Relaxed structures: Pmmn CuTe(001) on R-3m B6O(10-11)

7 cells of CuTe(001) on 4 of B6O(10-11), with [120] along [10-1-2]; the film is strained by +3.8% and +1.6% in the plane and −3.3% along its normal. The learned potential PET-MAD placed the film on the substrate, for up to three pairs of terminations. DFT then relaxed up to 6 Å on each side of the interface, with the rest of the substrate held and the rest of the film rigid, and the same atoms of each slab alone.

The interface (192 B, 28 Cu, 32 O and 28 Te atoms), relaxed in r2SCAN+rVV10:
280
Lattice="7.4477 4.5773 0 -5.6264 9.1546 0 0 0 43.2" pbc="T T F"
O 0.652 0.4 7.252
O -2.161 4.977 7.252
O 2.97 4.977 7.252
O 0.156 9.554 7.252
B -0.07 3.11 7.563
B 5.06 3.109 7.563
B 0.879 6.845 7.556
B 6.01 6.845 7.556
B -2.883 7.687 7.563
B 2.247 7.687 7.563
B -1.934 11.422 7.556
B 3.196 11.422 7.556
B 0.027 1.421 7.97
B -1.533 3.957 7.969
B 3.597 3.957 7.969
B -2.786 5.998 7.97
B 2.344 5.998 7.97
B -4.346 8.534 7.969
B 0.784 8.534 7.969
B -0.469 10.575 7.97
B 0.987 2.707 8.855
B 2.647 2.679 8.867
B 0.046 4.234 8.855
B 5.177 4.234 8.855
B 0.772 5.728 8.867
B 5.903 5.728 8.867
B -1.827 7.284 8.855
B -0.166 7.256 8.867
B 3.304 7.284 8.855
B 4.964 7.256 8.867
B -2.767 8.812 8.855
B 2.364 8.812 8.855
B -2.041 10.305 8.867
B 3.089 10.305 8.867
B 2.151 11.833 8.867
B 0.491 11.862 8.855
B -0.023 1.477 9.741
B -1.506 3.888 9.741
B 3.624 3.888 9.741
B -2.837 6.055 9.741
B 2.294 6.055 9.741
B -4.319 8.466 9.741
B 0.811 8.466 9.741
B -0.519 10.632 9.741
B 3.6 2.213 10.296
B -0.01 3.147 10.26
B 5.121 3.147 10.26
B 0.787 6.791 10.296
B 5.917 6.791 10.296
B -2.823 7.724 10.26
B 2.307 7.724 10.26
B 3.104 11.368 10.296
O 0.68 0.417 10.508
O -2.133 4.995 10.508
O 2.997 4.995 10.508
O 0.184 9.572 10.508
O 0.632 3.542 11.549
O 5.762 3.541 11.549
O -2.181 8.119 11.549
O 2.949 8.119 11.549
B 2.859 1.757 11.743
B 0.045 6.334 11.743
B 5.176 6.334 11.743
B 2.363 10.911 11.743
B 1.319 0.811 11.785
B -1.494 5.388 11.785
B 3.636 5.388 11.785
B 0.823 9.965 11.785
B 1.341 2.481 12.318
B 0.006 4.653 12.318
B 5.137 4.653 12.318
B -1.472 7.059 12.318
B 3.658 7.059 12.318
B -2.807 9.23 12.318
B 2.323 9.23 12.318
B 0.845 11.636 12.318
B 0.348 1.258 13.204
B 2.858 2.801 13.185
B -1.533 4.319 13.204
B 3.597 4.319 13.204
B -2.465 5.836 13.204
B 2.665 5.836 13.204
B 0.977 5.862 13.185
B 6.108 5.862 13.185
B 0.045 7.379 13.185
B 5.176 7.379 13.185
B -4.346 8.897 13.204
B 0.784 8.897 13.204
B -1.836 10.44 13.185
B -0.148 10.413 13.204
B 3.295 10.44 13.185
B 2.362 11.956 13.185
B 1.319 2.468 14.071
B -0.016 4.64 14.071
B 5.115 4.64 14.071
B -1.494 7.045 14.071
B 3.636 7.045 14.071
B -2.829 9.217 14.071
B 2.301 9.217 14.071
B 0.823 11.622 14.071
B 1.28 0.787 14.645
B 2.819 1.733 14.604
B -1.533 5.364 14.645
B 3.597 5.364 14.645
B 0.006 6.31 14.604
B 5.137 6.31 14.604
B 0.784 9.941 14.645
B 2.323 10.887 14.604
O 0.693 3.579 14.84
O 5.824 3.579 14.84
O -2.12 8.157 14.84
O 3.011 8.157 14.84
O 3.445 2.117 15.899
O 0.632 6.695 15.899
O 5.762 6.695 15.899
O 2.949 11.272 15.899
B 0.541 0.333 16.094
B 1.319 3.964 16.135
B 6.45 3.964 16.135
B -2.272 4.91 16.094
B 2.858 4.91 16.094
B -1.494 8.541 16.135
B 3.636 8.541 16.135
B 0.045 9.487 16.094
B 2.819 3.229 16.668
B 1.341 5.634 16.668
B 6.471 5.634 16.668
B 0.006 7.806 16.668
B 5.137 7.806 16.668
B -1.472 10.212 16.668
B 3.658 10.212 16.668
B 2.323 12.384 16.668
B 0.541 1.377 17.535
B -1.34 4.438 17.535
B 3.791 4.438 17.535
B -2.272 5.955 17.535
B 2.858 5.955 17.535
B -4.153 9.015 17.535
B 0.977 9.015 17.535
B 0.045 10.532 17.535
B 1.28 2.895 17.554
B 0.348 4.412 17.554
B 5.478 4.412 17.554
B -1.533 7.472 17.554
B 3.597 7.472 17.554
B -2.465 8.989 17.554
B 2.665 8.989 17.554
B 0.784 12.05 17.554
B 2.797 3.215 18.421
B 1.319 5.621 18.421
B 6.449 5.621 18.421
B -0.016 7.793 18.421
B 5.115 7.793 18.421
B -1.494 10.198 18.421
B 3.636 10.198 18.421
B 2.301 12.37 18.421
B 0.502 0.309 18.954
B 1.28 3.94 18.995
B 6.41 3.94 18.995
B -2.311 4.886 18.954
B 2.819 4.886 18.954
B -1.533 8.517 18.995
B 3.597 8.517 18.995
B 0.006 9.463 18.954
O 3.507 2.155 19.19
O 0.693 6.732 19.19
O 5.824 6.732 19.19
O 3.011 11.31 19.19
O 1.143 0.713 20.235
O 3.485 5.281 20.236
O -1.715 5.268 20.253
O 0.618 9.82 20.257
B 0.54 3.482 20.419
B 0.056 12.636 20.441
B -0.995 2.535 20.489
B 4.143 2.546 20.483
B -3.826 7.122 20.476
B 1.323 7.111 20.474
B -2.28 8.063 20.451
B 2.862 8.072 20.467
B 0.528 1.826 21.019
B -0.988 4.202 20.987
B 4.195 4.222 21.029
B -2.358 6.377 21.021
B 2.851 6.389 20.999
B -3.787 8.803 21.003
B 1.309 8.755 21.041
B -0.006 10.939 21.008
B 0.541 4.544 21.8
B 1.305 6.024 21.821
B 0.981 12.135 21.847
B 2.649 12.168 21.849
B 3.197 3.022 21.901
B 1.509 3.063 21.866
B 5.732 4.524 21.915
B 6.462 6.061 21.934
B 0.317 7.494 21.906
B -1.379 7.566 21.904
B 3.799 7.605 21.927
B 5.492 7.556 21.926
B -2.277 9.109 21.898
B 2.808 9.098 21.942
B -1.546 10.63 21.9
B 3.527 10.636 21.915
B -1.016 4.264 22.722
B 2.881 6.317 22.748
B 0.587 1.814 22.789
B 4.188 4.259 22.811
B -2.378 6.327 22.774
B 1.226 8.754 22.815
B -3.835 8.869 22.765
B 0.003 10.851 22.766
B 0.537 3.591 23.243
B -0.903 2.595 23.323
B 1.321 6.969 23.258
B -3.921 7.18 23.278
B -2.377 8.018 23.318
B 2.739 7.992 23.335
B -1.457 11.714 23.301
B 0.106 12.536 23.286
O -1.685 5.291 23.401
O 1.206 0.769 23.491
O 3.526 5.301 23.499
O 0.576 9.79 23.5
Te 1.153 5.177 24.855
Te 1.815 12.098 24.981
Te 3.296 2.324 25.375
Te -1.148 2.01 25.505
Te -1.611 8.22 25.459
Te 2.775 8.346 25.67
Te -1.556 5.268 25.977
Cu -0.206 11.703 26.731
Cu 1.047 2.251 26.853
Cu 2.707 4.495 26.893
Cu 4.238 6.605 26.922
Cu 7.142 4.548 26.978
Cu -3.659 7.833 27.012
Cu 0.599 8.25 27.107
Cu 1.952 10.477 27.095
Cu 0.514 5.675 27.515
Cu -2.188 9.871 27.475
Cu 3.983 9.093 27.835
Cu -1.042 3.679 28.019
Te 4.896 4.482 28.356
Cu -1.699 6.237 28.397
Cu 2.427 6.902 28.431
Te -0.073 10.231 28.835
Te -4.293 9.663 28.868
Te 1.315 3.703 29.01
Te -4.013 6.573 29.262
Te 0.248 7.315 29.589
Te 4.626 7.431 29.627
Te -0.779 1.808 32.479
Te 3.217 2.462 32.479
Te -1.323 5.078 32.479
Te 2.673 5.732 32.479
Te -1.866 8.347 32.479
Te 2.129 9.001 32.479
Te 1.586 12.271 32.479
Cu 1.221 2.14 34.111
Cu 0.677 5.409 34.111
Cu 4.673 6.063 34.111
Cu -3.862 8.025 34.111
Cu 0.134 8.679 34.111
Cu 4.129 9.333 34.111
Cu -0.41 11.948 34.111
Cu -1.053 3.441 34.561
Cu 2.942 4.095 34.561
Cu 6.938 4.749 34.561
Cu -1.597 6.711 34.561
Cu 2.399 7.365 34.561
Cu -2.141 9.98 34.561
Cu 1.855 10.634 34.561
Te 0.943 3.769 36.205
Te 4.939 4.423 36.205
Te -3.596 6.384 36.205
Te 0.4 7.038 36.205
Te 4.395 7.692 36.205
Te -4.139 9.654 36.205
Te -0.144 10.308 36.205

The strained slab of Pmmn CuTe(001) alone (28 Cu and 28 Te atoms), relaxed in r2SCAN+rVV10:
56
Lattice="7.4477 4.5773 0 -5.6264 9.1546 0 0 0 24" pbc="T T F"
Te -0.713 1.868 6.726
Te 3.283 2.522 6.726
Te -1.256 5.138 6.726
Te 2.739 5.792 6.726
Te -1.8 8.407 6.726
Te 2.196 9.061 6.726
Te 1.652 12.331 6.726
Cu 1.285 2.195 8.36
Cu 0.741 5.465 8.36
Cu 4.737 6.119 8.36
Cu -3.798 8.08 8.36
Cu 0.198 8.734 8.36
Cu 4.193 9.388 8.36
Cu -0.346 12.004 8.36
Cu -0.985 3.503 8.811
Cu 3.011 4.157 8.811
Cu 7.006 4.811 8.811
Cu -1.528 6.773 8.811
Cu 2.467 7.427 8.811
Cu -2.072 10.042 8.811
Cu 1.924 10.696 8.811
Te 1.013 3.83 10.434
Te 5.009 4.484 10.434
Te -3.526 6.446 10.434
Te 0.47 7.1 10.434
Te 4.465 7.753 10.434
Te -4.069 9.715 10.434
Te -0.074 10.369 10.434
Te -0.714 1.868 13.492
Te 3.282 2.522 13.492
Te -1.258 5.137 13.492
Te 2.738 5.791 13.492
Te -1.801 8.407 13.492
Te 2.194 9.061 13.492
Te 1.651 12.33 13.492
Cu 1.286 2.2 15.124
Cu 0.742 5.469 15.124
Cu 4.738 6.123 15.124
Cu -3.797 8.085 15.124
Cu 0.199 8.739 15.124
Cu 4.194 9.393 15.124
Cu -0.345 12.008 15.124
Cu -0.988 3.501 15.574
Cu 3.007 4.155 15.574
Cu 7.003 4.809 15.574
Cu -1.532 6.77 15.574
Cu 2.464 7.424 15.574
Cu -2.076 10.04 15.574
Cu 1.92 10.694 15.574
Te 1.008 3.828 17.218
Te 5.004 4.482 17.218
Te -3.531 6.444 17.218
Te 0.465 7.098 17.218
Te 4.46 7.752 17.218
Te -4.074 9.714 17.218
Te -0.079 10.367 17.218
